Relaxed surfaces of TiNb4Se6Te2 (P63/mmc)

Miller indices refer to the conventional cell with roughly a = 7.0 Å, c = 12.8 Å. A slab's termination, or an adsorbate's site, needn't be the most stable one. Unless it was free, the lattice is the bulk crystal's, which may come from another functional.

A (0001) slab (16 Nb, 24 Se, 8 Te and 4 Ti atoms), relaxed in PBEsol:
52
Lattice="6.9763 0 0 0 12.0833 0 0 0 27.5493" pbc="T T F"
Ti 3.488 6.066 7.636
Te 3.488 1.991 8.722
Te 0 8.071 8.67
Se 0 1.981 8.947
Se 1.726 5.009 8.948
Se 5.251 5.009 8.948
Se 1.731 11.091 8.934
Se 5.245 11.091 8.934
Se 3.488 8.11 8.951
Nb 1.724 3.005 10.605
Nb 5.252 3.005 10.605
Nb 0 6.074 10.594
Nb 3.488 6.052 10.615
Nb 1.714 9.081 10.586
Nb 5.262 9.081 10.586
Nb 3.488 12.047 10.598
Nb 0 12.07 10.594
Se 1.724 5.029 12.247
Se 5.252 5.029 12.247
Se 3.488 8.092 12.232
Se 0 2.004 12.269
Se 1.747 11.068 12.257
Se 5.229 11.068 12.257
Te 3.488 2.002 12.455
Te 0 8.061 12.472
Ti 3.488 6.062 13.757
Ti 0 12.062 13.793
Te 0 4.04 15.096
Te 3.488 10.064 15.078
Se 1.764 1.013 15.304
Se 5.212 1.013 15.304
Se 3.488 4.037 15.282
Se 1.741 7.057 15.293
Se 5.235 7.057 15.293
Se 0 10.033 15.319
Nb 1.764 3.036 16.945
Nb 5.213 3.036 16.945
Nb 0 12.073 16.936
Nb 0 6.078 16.953
Nb 3.488 6.054 16.956
Nb 1.774 9.044 16.965
Nb 5.202 9.044 16.965
Nb 3.488 12.051 16.957
Se 1.763 1.032 18.603
Se 5.214 1.032 18.603
Se 3.488 4.061 18.604
Se 1.757 7.033 18.616
Se 5.22 7.033 18.616
Se 0 10.014 18.599
Te 0 4.05 18.829
Te 3.488 10.054 18.88
Ti 0 12.058 19.915

A (0001) slab (16 Nb, 24 Se, 8 Te and 4 Ti atoms), relaxed in PBEsol with the first 26 atoms held:
52
Lattice="6.9763 0 0 0 12.0833 0 0 0 26.2338" pbc="T T F"
Nb 0 0 10.582
Nb 3.488 0.013 10.582
Nb 1.755 3.015 10.582
Nb 5.221 3.015 10.582
Nb 3.488 6.042 10.582
Nb 0 6.054 10.582
Nb 1.733 9.056 10.582
Nb 5.243 9.056 10.582
Se 0 2.019 12.236
Se 1.74 5.032 12.236
Se 5.236 5.032 12.236
Se 3.488 8.06 12.236
Se 1.748 11.074 12.236
Se 5.228 11.074 12.236
Te 3.488 2.014 12.459
Te 0 8.056 12.459
Ti 0 0 13.775
Ti 3.488 6.042 13.775
Te 0 4.028 15.09
Te 3.488 10.069 15.09
Se 1.748 1.009 15.313
Se 5.228 1.009 15.313
Se 3.488 4.023 15.313
Se 1.74 7.051 15.313
Se 5.236 7.051 15.313
Se 0 10.065 15.313
Ti 0 0 7.56
Ti 3.488 6.042 7.56
Te 3.488 2.014 8.669
Te 0 8.056 8.669
Se 0 2.039 8.937
Se 1.723 5.022 8.937
Se 5.254 5.022 8.937
Se 3.488 8.08 8.937
Se 1.766 11.064 8.937
Se 5.211 11.064 8.937
Nb 0 0 16.975
Nb 3.488 0.013 16.958
Nb 1.755 3.014 16.958
Nb 5.222 3.014 16.958
Nb 3.488 6.042 16.975
Nb 0 6.054 16.958
Nb 1.734 9.056 16.958
Nb 5.243 9.056 16.958
Se 1.739 1.004 18.613
Se 5.237 1.004 18.613
Se 3.488 4.033 18.613
Se 1.749 7.046 18.613
Se 5.228 7.046 18.613
Se 0 10.075 18.613
Te 0 4.028 18.842
Te 3.488 10.069 18.842
